Relaxed structures from a DFT study of a regular O atom near the interface of amorphous Al2O3 on amorphous InGaZn4O7

They can include metastable forms and reference structures, such as a clean host or a free molecule. Learned potentials proposed many of the starting structures, and made any amorphous part.

A reaction's end (Al52Ga11HIn11O155Zn44, charge +1), relaxed in r2SCAN:
274
Lattice="11 0 0 0 11 0 0 0 25.5228" pbc="T T T"
O 2.193 0.32 0.018
Al 3.631 1.358 0.006
Zn 3.573 4.392 0.034
Zn 0.55 1.313 0.179
O 5.521 3.887 0.165
O 8.564 7.758 0.183
Al 10.682 4.577 0.337
Zn 2.286 6.931 0.322
Zn 10.525 7.905 0.419
Zn 5.085 8.642 0.373
Ga 6.655 0.504 0.505
In 7.567 5.826 0.649
O 7.007 9.734 0.592
O 3.203 8.823 0.792
Zn 8.631 2.317 1.412
O 2.996 5.593 1.445
O 6.016 7.203 1.426
O 3.969 1.884 1.672
O 10.428 1.55 1.83
O 6.877 1.369 2.123
O 7.769 3.99 2.065
O 10.846 4.471 2.13
O 0.839 7.603 2.089
In 7.734 8.455 2.132
In 5.72 3.205 2.259
Zn 4.466 6.528 2.367
Zn 1.336 5.713 2.552
O 8.7 6.613 2.589
Zn 2.327 8.868 2.619
Zn 10.696 10.892 2.799
Ga 3.064 0.904 2.938
O 9.513 9.368 2.997
O 1.662 10.671 3.021
Zn 0.313 2.79 3.148
O 4.913 4.898 3.32
Zn 10.452 7.664 3.513
O 3.784 7.898 3.618
In 8.937 4.825 3.651
O 6.923 9.559 3.692
Zn 6.317 0.603 3.827
O 2.174 2.396 3.792
O 4.396 10.971 3.803
O 5.442 2.503 4.388
O 1.94 5.436 4.422
Zn 5.201 8.988 4.452
In 3.462 3.875 4.608
Ga 8.629 10.004 4.642
O 10.212 3.381 4.707
O 10.249 0.183 4.801
O 0.95 8.373 4.817
Zn 5.754 5.799 4.851
H 2.122 1.464 5.028
O 9.949 6.324 5.063
Zn 2.615 7.257 5.062
Zn 0.983 10.315 5.224
O 7.559 5.031 5.287
O 7.607 0.405 5.388
O 6.393 7.433 5.597
Zn 4.302 0.598 5.654
O 2.289 0.777 5.761
In 0.374 4.846 5.764
Zn 9.407 1.568 5.931
O 8.969 8.671 5.884
Ga 8.169 6.866 5.955
O 4.646 4.682 6.079
In 6.436 3.256 6.176
O 4.818 9.758 6.252
In 10.834 8.009 6.596
O 1.808 3.632 6.71
O 3.304 7.561 6.825
Zn 6.564 10.801 6.925
O 5.359 1.458 7.039
O 8.184 2.483 7.125
Zn 1.453 1.72 7.214
Zn 5.462 8.131 7.255
O 1 9.665 7.266
O 0.554 6.222 7.441
Zn 3.033 9.408 7.459
O 10.646 1.442 7.635
O 8.698 6.868 7.78
Zn 4.665 5.134 7.963
O 6.218 4.025 8.205
Zn 2.344 6.733 8.244
O 6.698 9.544 8.368
Zn 4.242 1.213 8.609
Zn 9.69 2.875 8.553
Ga 1.982 3.876 8.567
O 5.589 6.74 8.568
Zn 0.12 10.789 8.627
Zn 6.995 2.367 8.797
O 2.547 2.124 8.894
Zn 7.281 5.609 8.867
Zn 10.197 5.745 8.943
O 3.837 10.33 8.943
O 3.139 5.133 9.178
In 8.313 8.502 9.202
O 0.379 4.036 9.406
O 8.772 4.457 9.351
O 9.553 10.117 9.614
O 2.266 7.812 9.772
O 5.704 1.372 9.939
O 8.545 2.033 10.06
Zn 5.676 10.21 10.071
O 10.403 7.158 10.252
O 1.164 10.963 10.265
Zn 5.517 7.248 10.427
O 7.513 7.054 10.455
In 2.836 9.608 10.723
Ga 8.587 0.349 10.758
In 2.134 1.689 11.01
Ga 1.058 7.272 11.031
Ga 8.416 3.671 11.118
O 4.75 8.827 11.244
O 7.254 10.228 11.225
O 6.591 3.903 11.338
Zn 3.468 5.089 11.281
Ga 5.41 2.467 11.39
Zn 0.397 4.416 11.373
Zn 10.776 9.967 11.425
O 3.7 3.166 11.479
O 3.493 0.312 11.816
O 9.595 4.937 11.841
Zn 8.97 6.944 11.762
O 1.699 5.786 12.017
O 4.935 6.131 11.976
O 1.198 8.804 12.043
O 0.706 2.675 12.143
O 9.763 0.425 12.15
O 9.417 8.662 12.635
Zn 6.478 5.299 12.778
O 8.446 2.637 12.869
Zn 4.743 7.841 13.002
Zn 7.748 9.587 13
O 5.644 1.606 13.113
Ga 10.175 1.979 13.118
Al 4.124 0.533 13.421
O 8.008 6.235 13.607
Zn 0.017 8.579 13.7
Zn 9.665 5.267 13.799
O 3.007 7.534 13.868
Al 1.997 6.078 14.021
Ga 7.11 2.414 14.109
Zn 1.56 2.694 14.147
Zn 4.31 3.267 14.076
O 6.357 8.332 14.09
O 2.719 4.434 14.202
O 0.208 6.663 14.207
O 3.189 1.674 14.272
O 6.183 4.065 14.327
O 4.234 9.982 14.329
O 0.216 1.217 14.37
O 10.518 3.704 14.388
O 7.219 10.65 14.577
O 1.245 9.616 14.832
Al 2.865 8.915 14.942
Al 7.581 7.317 14.97
Al 5.8 9.768 15.244
Al 0.371 10.994 15.541
O 7.803 1.893 15.753
O 9.069 7.814 15.829
O 9.716 10.415 15.941
Al 8.135 0.184 15.962
O 4.34 5.697 15.996
O 1.804 6.008 15.965
Al 0.165 6.716 16.041
O 4.584 3.25 16.147
Al 10.749 3.767 16.11
Al 2.949 4.449 16.134
Al 5.893 4.779 16.053
O 1.489 3.255 16.244
O 6.816 6.378 16.222
O 5.333 0.164 16.538
O 10.095 5.41 16.575
O 3.196 8.411 16.588
O 6.396 8.908 16.686
O 0.903 0.538 17.045
O 7.391 4.153 16.977
Al 9.736 8.966 16.966
Al 4.834 1.786 17.097
O 0.336 8.191 17.065
O 9.845 2.855 17.244
Al 3.52 6.498 17.406
Al 1.614 1.998 17.522
Al 7.954 2.526 17.524
Al 8.543 5.367 17.536
O 7.741 0.034 17.713
Al 6.426 7.462 17.789
Al 1.926 8.653 17.826
O 3.282 1.536 17.93
O 3.059 4.734 17.919
Al 6.087 10.252 17.966
O 6.158 2.334 18.198
O 5.032 6.551 18.429
O 7.787 6.607 18.562
O 2.428 7.2 18.625
O 9.475 9.435 18.664
O 2.215 10.041 18.832
O 1.09 2.941 18.918
O 8.774 1.91 19.106
Al 10.192 3.074 19.102
O 9.174 4.581 19.09
O 5.978 8.824 19.065
Al 8.94 0.147 19.237
Al 3.327 0.346 19.243
O 5.088 0.134 19.313
Al 2.502 4.184 19.472
Al 5.739 3.099 19.715
O 3.937 3.11 20.099
O 6.456 4.692 20.054
O 1.135 5.296 20.067
Al 8.185 5.626 20.149
Al 5.193 5.933 20.078
O 0.728 8.411 20.143
Al 10.001 8.507 20.061
O 10.677 0.255 20.26
Al 2.023 6.963 20.331
Al 1.184 10.144 20.416
O 9.338 6.995 20.469
O 3.571 5.585 20.637
Al 5.039 8.648 20.563
O 7.754 10.804 20.554
Al 6.102 0.345 20.844
O 2.453 0.425 20.788
O 10.529 3.033 20.944
O 3.308 8.345 20.977
O 5.899 2.066 21.144
O 5.855 7.163 21.188
Al 0.568 4.366 21.42
O 9.523 9.19 21.648
Al 10.742 1.431 21.667
O 5.3 9.991 21.658
Al 4.253 2.633 21.843
O 8.37 5.549 22.027
O 2.183 3.766 22.051
O 1.829 6.645 22.141
Al 9.027 7.299 22.192
Al 8.402 10.485 22.228
O 0.959 10.062 22.358
O 9.235 1.127 22.524
Al 3.285 5.341 22.506
Al 2.352 0.317 22.577
Al 2.969 8.079 22.747
O 3.959 1.153 22.785
O 4.712 4.085 22.813
O 1.065 1.61 22.942
O 6.841 0.321 23.009
O 10.79 4.811 22.97
O 7.633 7.938 23.012
Al 5.972 7.223 23.081
O 4.207 6.837 23.166
Al 8.956 4.577 23.335
O 10.43 7.496 23.288
O 7.553 3.378 23.397
Al 10.617 9.316 23.371
Al 5.078 10.569 23.384
O 3.261 9.851 23.499
Al 7.903 1.66 23.552
Al 0.813 6.359 23.654
Al 1.634 3.266 23.769
O 8.966 9.95 23.901
Al 6.041 4.218 23.992
O 2.282 5.102 24.097
O 5.759 8.873 24.1
O 6.529 5.882 24.212
O 1.931 7.874 24.227
Al 7.703 8.891 24.559
O 3.015 2.747 24.75
Al 2.125 9.571 25.021
O 5.06 0.414 25.086
O 0.39 3.151 25.108
O 9.072 4.734 25.123
O 0.3 9.558 25.091
O 8.027 1.483 25.282
O 0.349 6.144 25.431

A reaction's end (Al52Ga11HIn11O155Zn44, charge +1), relaxed in HSE06:
274
Lattice="11 0 0 0 11 0 0 0 25.5228" pbc="T T T"
Zn 3.584 4.384 0.02
Zn 0.561 1.325 0.16
O 5.526 3.872 0.152
O 8.573 7.771 0.178
Al 10.701 4.588 0.304
Zn 2.295 6.932 0.289
Zn 10.538 7.91 0.394
Zn 5.095 8.648 0.355
Ga 6.662 0.506 0.485
In 7.594 5.845 0.639
O 7.014 9.738 0.576
O 3.204 8.821 0.765
Zn 8.643 2.312 1.395
O 3.016 5.607 1.419
O 6.031 7.213 1.407
O 3.977 1.872 1.656
O 10.446 1.552 1.821
O 7.79 3.993 2.05
O 6.883 1.367 2.102
O 10.881 4.482 2.085
O 0.841 7.604 2.082
In 7.738 8.462 2.114
In 5.751 3.208 2.235
Zn 4.479 6.539 2.35
Zn 1.358 5.719 2.527
O 8.68 6.609 2.57
Zn 2.33 8.875 2.592
Zn 10.697 10.9 2.805
Ga 3.075 0.914 2.934
O 9.508 9.369 2.993
O 1.673 10.683 3.012
Zn 0.325 2.82 3.125
O 4.935 4.904 3.29
Zn 10.46 7.676 3.502
In 8.932 4.838 3.641
O 3.79 7.907 3.606
O 6.928 9.553 3.674
O 4.403 0 3.817
Zn 6.321 0.628 3.824
O 2.201 2.413 3.786
O 5.502 2.535 4.356
O 1.959 5.438 4.408
Zn 5.21 8.992 4.447
In 3.492 3.893 4.545
Ga 8.616 9.982 4.635
O 10.232 3.443 4.662
O 10.229 0.171 4.803
O 0.958 8.383 4.815
Zn 5.776 5.776 4.85
H 2.112 1.478 5.026
O 9.951 6.342 5.046
Zn 2.626 7.27 5.054
Zn 0.968 10.322 5.229
O 7.576 5.031 5.287
O 7.596 0.37 5.398
O 6.397 7.423 5.594
Zn 4.252 0.561 5.673
In 0.385 4.869 5.737
O 2.253 0.795 5.757
Ga 8.171 6.861 5.95
O 8.973 8.663 5.887
Zn 9.361 1.487 5.988
O 4.636 4.662 6.053
In 6.425 3.241 6.175
O 4.801 9.738 6.251
In 10.837 8.008 6.569
O 1.744 3.65 6.745
O 3.284 7.55 6.837
Zn 6.518 10.797 6.927
O 5.318 1.455 7.022
O 8.154 2.466 7.133
Zn 1.415 1.746 7.207
Zn 5.451 8.11 7.247
O 0.978 9.655 7.267
O 0.522 6.233 7.426
Zn 3.007 9.386 7.491
O 10.621 1.42 7.655
O 8.671 6.865 7.78
Zn 4.648 5.134 7.944
O 6.202 4.028 8.18
Zn 2.307 6.726 8.253
O 6.676 9.548 8.378
Zn 4.221 1.221 8.616
Zn 9.673 2.865 8.574
Ga 1.951 3.874 8.589
O 5.578 6.73 8.574
Zn 0.105 10.767 8.643
Zn 6.979 2.394 8.821
O 2.513 2.122 8.903
Zn 7.27 5.609 8.853
Zn 10.18 5.745 8.957
O 3.816 10.335 8.951
O 3.122 5.127 9.165
In 8.284 8.501 9.168
O 0.355 4.043 9.429
O 8.748 4.451 9.366
O 9.523 10.095 9.619
O 2.256 7.818 9.777
O 5.682 1.386 9.942
O 8.529 2.03 10.077
Zn 5.665 10.218 10.089
O 10.423 7.129 10.283
O 1.159 10.95 10.274
O 7.517 7.082 10.448
Zn 5.518 7.244 10.435
In 2.828 9.608 10.73
Ga 8.581 0.343 10.764
In 2.123 1.674 11.017
Ga 8.404 3.666 11.136
Ga 1.074 7.263 11.051
O 4.734 8.823 11.242
Zn 3.469 5.078 11.295
O 7.229 10.271 11.259
Ga 5.392 2.455 11.409
O 6.584 3.881 11.369
Zn 0.381 4.414 11.4
Zn 10.76 9.937 11.422
O 3.686 3.152 11.467
O 3.477 0.307 11.831
Zn 8.967 6.951 11.759
O 9.576 4.928 11.862
O 1.703 5.778 12.033
O 4.937 6.13 11.984
O 9.773 0.422 12.133
O 0.703 2.662 12.146
O 1.201 8.798 12.051
O 9.421 8.665 12.647
Zn 6.47 5.289 12.803
O 8.452 2.623 12.894
Zn 4.734 7.846 13.005
Zn 7.747 9.59 13.01
O 5.628 1.61 13.134
Ga 10.177 1.958 13.114
Al 4.108 0.533 13.434
O 8 6.241 13.623
Zn 0.027 8.573 13.713
Zn 9.661 5.273 13.818
O 3.006 7.538 13.89
Al 2.006 6.078 14.049
Ga 7.11 2.405 14.126
Zn 4.307 3.251 14.121
O 6.353 8.34 14.097
Zn 1.546 2.701 14.163
O 2.725 4.436 14.224
O 0.221 6.665 14.234
O 3.172 1.673 14.275
O 6.183 4.052 14.349
O 4.229 9.988 14.347
O 0.197 1.221 14.39
O 10.54 3.722 14.404
O 7.221 10.651 14.595
O 1.244 9.627 14.85
Al 7.568 7.323 14.983
Al 2.86 8.921 14.961
Al 5.8 9.772 15.252
Al 0.369 0.003 15.56
O 7.801 1.887 15.773
O 9.048 7.826 15.844
Al 8.13 0.179 15.983
O 4.34 5.687 16.011
O 1.815 6.007 15.987
O 9.716 10.42 15.959
Al 10.761 3.78 16.122
Al 5.894 4.777 16.068
Al 0.182 6.713 16.061
O 4.588 3.242 16.173
Al 2.954 4.446 16.154
O 6.8 6.38 16.227
O 1.495 3.261 16.263
O 5.341 0.167 16.552
O 10.101 5.421 16.588
O 3.187 8.408 16.6
O 6.381 8.904 16.692
O 7.397 4.159 16.981
Al 9.732 8.965 16.972
O 0.905 0.555 17.055
Al 4.846 1.781 17.124
O 0.332 8.189 17.072
O 9.847 2.882 17.252
Al 3.516 6.495 17.412
Al 1.622 2.006 17.537
Al 7.964 2.537 17.529
Al 8.555 5.359 17.55
O 7.742 0.013 17.727
Al 6.424 7.457 17.79
Al 1.921 8.646 17.836
O 3.288 1.532 17.943
O 3.066 4.733 17.934
Al 6.09 10.244 17.971
O 6.172 2.34 18.213
O 5.027 6.559 18.436
O 7.785 6.598 18.561
O 2.422 7.194 18.628
O 9.486 9.435 18.669
O 2.212 10.038 18.832
O 1.095 2.946 18.928
O 8.791 1.9 19.092
Al 10.198 3.075 19.105
O 9.172 4.578 19.104
O 5.988 8.82 19.069
Al 8.945 0.141 19.237
Al 3.331 0.334 19.243
O 5.091 0.129 19.312
Al 2.512 4.187 19.486
Al 5.743 3.105 19.723
O 3.947 3.115 20.106
O 6.455 4.697 20.058
O 1.143 5.295 20.071
Al 8.183 5.632 20.15
Al 5.196 5.937 20.079
O 0.735 8.412 20.144
Al 10.009 8.511 20.063
O 10.68 0.253 20.259
Al 2.033 6.958 20.331
Al 1.185 10.146 20.416
O 9.329 7.007 20.463
O 3.577 5.584 20.639
Al 5.052 8.646 20.563
O 7.761 10.809 20.555
Al 6.109 0.347 20.84
O 2.457 0.418 20.783
O 10.534 3.029 20.944
O 3.323 8.338 20.969
O 5.904 2.066 21.143
O 5.862 7.162 21.189
Al 0.575 4.36 21.416
O 9.526 9.193 21.646
Al 10.752 1.426 21.662
O 5.308 9.993 21.651
Al 4.261 2.633 21.843
O 2.191 3.766 22.042
O 8.377 5.554 22.02
O 1.844 6.643 22.132
Al 9.03 7.302 22.186
Al 8.411 10.492 22.223
O 0.96 10.074 22.351
O 9.245 1.129 22.521
Al 3.291 5.34 22.5
Al 2.358 0.318 22.569
Al 2.986 8.075 22.733
O 3.962 1.154 22.778
O 4.72 4.082 22.817
O 1.075 1.613 22.926
O 6.849 0.325 22.997
O 10.795 4.819 22.955
O 7.641 7.931 23.015
Al 5.982 7.22 23.078
O 4.218 6.833 23.162
Al 8.964 4.587 23.327
O 10.439 7.499 23.27
O 7.567 3.383 23.393
Al 10.623 9.316 23.355
Al 5.083 10.569 23.371
Al 7.91 1.663 23.538
O 3.269 9.851 23.48
Al 0.82 6.362 23.632
Al 1.644 3.267 23.755
O 8.972 9.95 23.89
Al 6.054 4.218 23.99
O 2.291 5.102 24.085
O 5.768 8.875 24.083
O 6.538 5.88 24.215
O 1.938 7.881 24.198
Al 7.71 8.895 24.548
O 3.009 2.741 24.748
Al 2.129 9.572 24.992
O 5.066 0.411 25.071
O 0.389 3.156 25.077
O 9.085 4.753 25.108
O 0.308 9.556 25.068
O 8.029 1.485 25.265
O 0.364 6.156 25.405
O 2.197 0.317 25.514
Al 3.636 1.351 25.512
